Relaxed surfaces of Pb2O3 (P21/c)

Miller indices refer to the conventional cell with roughly a = 7.6 Å, b = 5.7 Å, c = 7.9 Å, beta = 112.9°. A slab's termination, or an adsorbate's site, needn't be the most stable one. Unless it was free, the lattice is the bulk crystal's, which may come from another functional.

A (100) slab (24 O and 16 Pb atoms), relaxed in HSE06+D4 with the first 26 atoms held:
40
Lattice="5.673 0 0 0 7.8786 0 0 0 26.8392" pbc="T T F"
Pb 1.368 1.975 6.122
Pb 1.469 5.914 6.122
O 3.365 1.114 6.209
O 5.145 5.053 6.209
O 2.247 3.844 7.307
O 0.589 7.783 7.307
Pb 4.244 0.628 7.971
Pb 4.265 4.568 7.971
O 5.403 2.605 8.136
O 3.107 6.544 8.136
O 2.448 1.352 9.192
O 0.388 5.292 9.192
Pb 1.443 3.349 9.328
Pb 1.393 7.288 9.328
O 5.091 0.151 9.919
O 3.418 4.091 9.919
Pb 4.199 2.295 11.344
O 0.709 2.971 11.276
Pb 4.311 6.234 11.344
O 2.128 6.911 11.276
Pb 1.474 0.678 12.995
Pb 1.362 4.617 12.995
O 4.964 0.002 13.064
O 3.545 3.941 13.064
O 0.582 2.822 14.42
O 2.255 6.761 14.42
Pb 4.273 3.57 14.992
Pb 4.237 7.509 14.992
O 3.25 1.626 15.146
O 5.26 5.566 15.146
O 0.31 0.355 16.113
O 2.526 4.294 16.113
Pb 1.418 2.345 16.311
Pb 1.418 6.284 16.311
O 5.094 3.099 16.983
O 3.415 7.038 16.983
O 2.257 1.887 18.084
O 0.58 5.826 18.084
Pb 4.206 0.991 18.207
Pb 4.303 4.93 18.207

A (100) slab (24 O and 16 Pb atoms), relaxed in r2SCAN+rVV10:
40
Lattice="5.6471 0 0 0 7.8176 0 0 0 26.7745" pbc="T T F"
O 3.335 1.109 7.45
Pb 1.335 1.977 7.361
O 5.136 5.018 7.45
Pb 1.489 5.886 7.361
O 2.233 3.816 8.554
O 0.591 7.725 8.554
Pb 4.222 0.62 9.204
Pb 4.249 4.529 9.204
O 5.384 2.579 9.37
O 3.087 6.487 9.37
O 2.449 1.341 10.451
O 0.375 5.25 10.451
Pb 1.438 3.32 10.579
Pb 1.385 7.229 10.579
O 5.062 0.16 11.158
O 3.409 4.068 11.158
O 0.702 2.921 12.514
O 2.122 6.83 12.514
Pb 4.171 2.234 12.576
Pb 4.3 6.143 12.576
Pb 1.476 0.729 14.199
Pb 1.347 4.638 14.199
O 4.946 0.042 14.26
O 3.525 3.951 14.26
O 0.585 2.803 15.617
O 2.238 6.712 15.617
Pb 4.262 3.551 16.196
Pb 4.209 7.46 16.196
O 3.198 1.622 16.323
O 5.273 5.53 16.323
O 0.263 0.384 17.405
O 2.56 4.293 17.405
Pb 1.426 2.343 17.57
Pb 1.398 6.252 17.57
O 5.056 3.056 18.221
O 3.414 6.965 18.221
O 2.312 1.854 19.325
O 0.511 5.763 19.325
Pb 4.312 0.986 19.413
Pb 4.158 4.895 19.413

A (10-2) slab (36 O and 24 Pb atoms), relaxed in r2SCAN+rVV10:
60
Lattice="5.6471 0 0 0 14.0249 0 0 0 24.8524" pbc="T T F"
O 3.376 0.814 7.263
Pb 4.201 5.295 7.259
O 5.095 7.826 7.263
Pb 4.269 12.307 7.259
O 0.685 5.293 7.906
O 2.139 12.305 7.906
O 0.606 2.207 8.136
O 2.217 9.219 8.136
Pb 1.555 0.291 8.165
Pb 1.269 7.303 8.165
O 3.627 3.672 8.911
O 3.176 6.613 8.883
O 4.844 10.684 8.911
O 5.294 13.626 8.883
Pb 4.349 1.676 8.996
Pb 4.122 8.689 8.996
Pb 1.457 3.866 9.601
Pb 1.367 10.879 9.601
O 2.547 0.781 10.003
O 0.277 7.794 10.003
O 5.265 1.791 11.028
O 3.205 8.803 11.028
Pb 4.305 5.701 11.23
Pb 4.166 12.714 11.23
O 2.115 5.937 11.84
O 0.709 12.95 11.84
Pb 1.434 0.899 11.918
Pb 1.39 7.912 11.918
O 2.314 2.897 12.06
O 0.509 9.909 12.06
O 3.333 0.266 12.793
O 5.138 7.279 12.793
Pb 4.213 2.264 12.935
Pb 4.257 9.276 12.935
O 4.938 4.238 13.012
O 3.533 11.251 13.012
Pb 1.481 4.475 13.622
Pb 1.342 11.487 13.622
O 0.382 1.373 13.824
O 2.442 8.385 13.824
O 3.1 2.382 14.849
O 5.37 9.395 14.849
Pb 4.281 6.31 15.251
Pb 4.19 13.322 15.251
Pb 1.298 1.487 15.857
O 0.803 6.504 15.941
Pb 1.525 8.5 15.857
O 2.02 13.516 15.941
O 0.353 3.562 15.97
O 2.471 10.575 15.97
O 5.041 0.956 16.717
Pb 4.093 2.873 16.687
O 3.43 7.969 16.717
Pb 4.378 9.885 16.687
O 3.508 4.883 16.947
O 4.962 11.895 16.947
O 2.271 2.35 17.59
Pb 1.378 4.881 17.593
O 0.552 9.362 17.59
Pb 1.446 11.894 17.593

A (20-1) slab (36 O and 24 Pb atoms), relaxed in r2SCAN+rVV10:
60
Lattice="5.6471 0 0 0 14.4521 0 0 0 27.3735" pbc="T T F"
O 3.556 2.187 7.446
Pb 1.548 2.876 7.61
O 0.722 0.73 7.949
O 3.39 13.419 8.436
Pb 4.38 0.891 8.775
O 5.037 5.54 9.292
Pb 1.587 13.833 9.398
Pb 1.385 6.326 9.595
O 2.166 4.001 9.705
O 5.217 2.468 10.101
O 2.581 1.054 10.282
Pb 4.285 11.799 10.251
O 5.331 13.966 10.317
Pb 4.174 4.336 10.667
O 2.131 12.199 10.719
O 3.455 9.24 11.097
Pb 1.391 2.657 11.263
Pb 1.354 9.833 11.431
O 0.497 7.299 11.55
O 3.003 6.01 11.65
O 0.312 4.363 12.141
O 3.3 3.1 12.239
Pb 4.156 0.763 12.391
Pb 4.163 7.766 12.36
O 4.899 12.232 12.61
O 0.714 1.318 12.738
Pb 1.372 13.084 13.01
Pb 1.315 6.044 13.161
O 2.087 10.747 13.423
O 5.233 9.299 13.591
O 2.409 7.838 13.782
O 4.91 6.39 13.95
Pb 4.138 11.093 14.212
Pb 4.196 4.052 14.363
O 3.538 1.366 14.636
O 2.076 4.905 14.763
Pb 1.332 1.922 14.983
Pb 1.339 9.371 15.013
O 0.476 14.037 15.134
O 3.135 12.774 15.232
O 0.179 11.127 15.723
O 3.321 9.838 15.823
Pb 4.178 7.304 15.943
Pb 4.215 0.028 16.111
O 0.632 7.897 16.277
O 4.954 4.938 16.655
Pb 1.35 12.801 16.706
O 5.404 1.631 17.091
O 2.508 3.171 17.056
Pb 1.462 5.338 17.123
O 2.394 0.217 17.272
O 4.989 13.136 17.669
Pb 4.208 10.811 17.778
Pb 4.411 3.304 17.976
O 2.214 11.597 18.081
Pb 1.556 1.794 18.598
O 0.566 3.718 18.938
O 3.545 1.954 19.425
Pb 4.372 14.261 19.764
O 0.733 0.498 19.927

A (21-4) slab (72 O and 48 Pb atoms), relaxed in r2SCAN+rVV10:
120
Lattice="13.5875 0 0 6.694 12.3243 0 0 0 26.8901" pbc="T T F"
Pb 5.41 7.74 7.296
O 3.489 6.262 7.573
O 17.463 8.911 8.501
O 19.199 11.49 8.591
O 10.722 1.891 8.711
O 6.048 6.049 8.656
O 7.21 8.838 8.773
Pb 15.994 7.484 8.941
Pb 9.426 7.987 8.855
O 9.693 10.298 8.899
Pb 12.757 1.268 8.978
O 13.096 3.342 9.049
Pb 11.11 4.338 8.978
Pb 14.391 10.912 9.031
O 1.234 0.666 9.068
Pb 4.39 4.872 9.056
Pb 7.654 10.878 9.087
O 14.294 6.247 9.206
O 2.941 3.463 9.329
O 11.912 8.613 9.295
O 14.818 8.902 10.079
Pb 18.028 10.314 10.3
O 16.129 11.62 10.322
O 7.785 1.82 10.42
Pb 14.705 4.262 10.438
O 3.537 6.388 10.423
O 12.743 11.546 10.387
O 5.676 3.899 10.561
Pb 13.161 7.454 10.621
Pb 11.184 10.123 10.588
Pb 3.125 1.235 10.68
Pb 9.889 1.347 10.658
Pb 7.826 3.913 10.742
O 8.217 5.951 10.738
O 9.996 3.563 10.838
O 11.727 5.904 10.865
Pb 6.341 7.266 10.874
O 12.068 0.994 11.005
O 9.538 8.542 11.088
O 7.196 10.913 11.204
O 10.04 11.28 11.949
O 12.432 8.966 12.045
O 1.368 1.693 12.089
Pb 6.721 0.49 12.248
O 14.619 6.636 12.215
Pb 10.06 6.482 12.306
O 3.022 4.226 12.43
Pb 13.459 0.234 12.53
O 4.792 1.678 12.525
Pb 16.819 6.425 12.575
Pb 8.535 9.85 12.592
Pb 12.062 3.494 12.708
Pb 5.134 3.754 12.703
O 17.127 8.509 12.711
O 7.352 3.683 12.833
O 5.343 5.93 12.753
Pb 15.279 9.818 12.828
O 9.571 1.345 12.881
O 7.014 8.472 12.984
O 18.436 11.216 12.964
O 12.443 1.532 13.926
O 10.278 4.276 13.907
O 7.721 11.403 14.009
Pb 2.014 2.93 14.062
O 11.95 6.818 14.137
O 9.94 9.065 14.058
O 13.753 4.239 14.179
Pb 12.159 8.994 14.187
Pb 5.23 9.254 14.182
Pb 8.757 2.898 14.298
Pb 14.06 6.323 14.316
Pb 10.726 0.189 14.36
O 12.5 11.07 14.365
O 14.27 8.522 14.46
Pb 7.232 6.266 14.584
Pb 10.571 12.258 14.642
O 16.261 6.112 14.675
O 4.86 3.782 14.845
O 15.924 11.055 14.801
O 7.252 1.468 14.941
O 10.097 1.835 15.686
O 7.754 4.206 15.802
O 18.812 11.754 15.886
Pb 10.951 5.482 16.016
O 5.565 6.844 16.025
Pb 9.466 8.835 16.148
O 7.296 9.185 16.052
O 9.075 6.797 16.152
Pb 7.403 11.401 16.232
Pb 14.167 11.513 16.21
Pb 6.108 2.625 16.302
Pb 4.131 5.294 16.269
O 11.616 8.849 16.329
O 4.549 1.202 16.503
O 13.755 6.36 16.467
Pb 16.174 8.486 16.452
O 9.507 10.928 16.471
O 1.163 1.128 16.568
Pb 12.852 2.434 16.59
O 2.474 3.846 16.811
O 5.38 4.135 17.595
O 14.351 9.285 17.561
O 16.586 6.501 17.685
Pb 9.638 1.87 17.803
Pb 12.902 7.876 17.834
O 17.783 9.406 17.841
O 16.059 12.082 17.822
Pb 2.901 1.836 17.859
Pb 14.885 5.264 17.949
Pb 6.182 8.41 17.912
Pb 18.123 11.48 17.912
O 7.599 2.45 17.991
Pb 7.866 4.761 18.035
O 10.082 3.91 18.117
O 11.244 6.699 18.234
O 6.57 10.857 18.18
O 11.68 1.258 18.299
O 13.416 3.837 18.389
O 13.803 6.486 19.317
Pb 11.882 5.008 19.594

A (001) slab (24 O and 16 Pb atoms), relaxed in r2SCAN+rVV10:
40
Lattice="5.6471 0 0 0 7.5537 0 0 0 30.3195" pbc="T T F"
Pb 1.544 7.172 7.212
O 3.496 6.296 7.438
O 2.396 0.961 8.792
Pb 4.218 7.279 9.082
O 0.555 6.422 9.19
O 5.126 1.313 10.169
Pb 1.384 0.375 10.635
Pb 1.462 4.147 10.748
O 3.144 6.558 10.796
O 4.977 4.07 11.516
O 2.087 2.039 11.726
Pb 4.298 1.948 12.301
O 0.374 6.945 12.31
Pb 4.195 5.705 12.543
O 2.271 4.714 12.92
O 3.308 7.307 13.697
Pb 1.423 6.326 14.167
Pb 1.362 2.647 14.421
O 5.233 5.147 14.423
O 3.542 2.516 15.065
O 0.718 0.438 15.254
Pb 4.186 0.308 15.899
O 2.41 5.361 15.897
Pb 4.246 4.182 16.153
O 0.484 3.201 16.622
O 5.095 5.793 17.4
Pb 1.371 4.803 17.777
Pb 1.474 1.006 18.019
O 3.198 3.563 18.01
O 4.91 0.915 18.594
O 2.153 6.438 18.803
O 0.321 3.95 19.524
Pb 4.286 6.361 19.571
Pb 4.208 2.579 19.685
O 2.302 1.641 20.15
O 3.378 4.086 21.129
Pb 1.395 3.229 21.238
O 5.219 1.993 21.528
O 0.673 4.211 22.882
Pb 4.368 3.336 23.107

A (100) slab (36 O and 24 Pb atoms), relaxed in r2SCAN+rVV10 with the first 28 atoms held:
60
Lattice="5.6471 0 0 0 7.8176 0 0 0 33.7228" pbc="T T F"
O 0.715 2.921 12.483
O 2.109 6.83 12.483
Pb 4.18 2.282 12.616
Pb 4.291 6.191 12.616
Pb 1.467 0.681 14.158
Pb 1.357 4.589 14.158
O 4.932 0.042 14.292
O 3.539 3.95 14.292
O 0.512 2.786 15.531
O 2.312 6.695 15.531
Pb 4.26 3.617 16.245
Pb 4.211 7.526 16.245
O 3.207 1.67 16.401
O 5.264 5.579 16.401
O 0.383 0.347 17.322
O 2.44 4.256 17.322
Pb 1.387 2.309 17.478
Pb 1.436 6.218 17.478
O 5.135 3.139 18.192
O 3.335 7.048 18.192
O 2.109 1.975 19.431
O 0.715 5.884 19.431
Pb 4.291 1.336 19.564
Pb 4.18 5.245 19.564
Pb 1.467 3.644 21.107
Pb 1.357 7.552 21.107
O 4.932 3.005 21.24
O 3.539 6.913 21.24
Pb 1.334 1.984 7.345
Pb 1.49 5.893 7.345
O 3.327 1.111 7.446
O 5.144 5.019 7.446
O 2.244 3.823 8.538
O 0.58 7.732 8.538
Pb 4.216 0.637 9.206
Pb 4.255 4.546 9.206
O 5.388 2.586 9.353
O 3.083 6.495 9.353
O 2.446 1.343 10.445
O 0.378 5.252 10.445
Pb 1.448 3.325 10.551
Pb 1.375 7.234 10.551
O 5.061 0.162 11.159
O 3.41 4.07 11.159
O 2.237 1.855 22.564
O 0.586 5.764 22.564
Pb 4.199 2.601 23.172
Pb 4.272 6.509 23.172
O 5.269 0.674 23.278
O 3.201 4.583 23.278
O 0.259 3.34 24.37
O 2.564 7.249 24.37
Pb 1.392 1.38 24.517
Pb 1.431 5.289 24.517
O 3.404 2.103 25.185
O 5.067 6.012 25.185
O 0.503 0.906 26.277
O 2.32 4.815 26.277
Pb 4.157 0.033 26.377
Pb 4.314 3.941 26.377
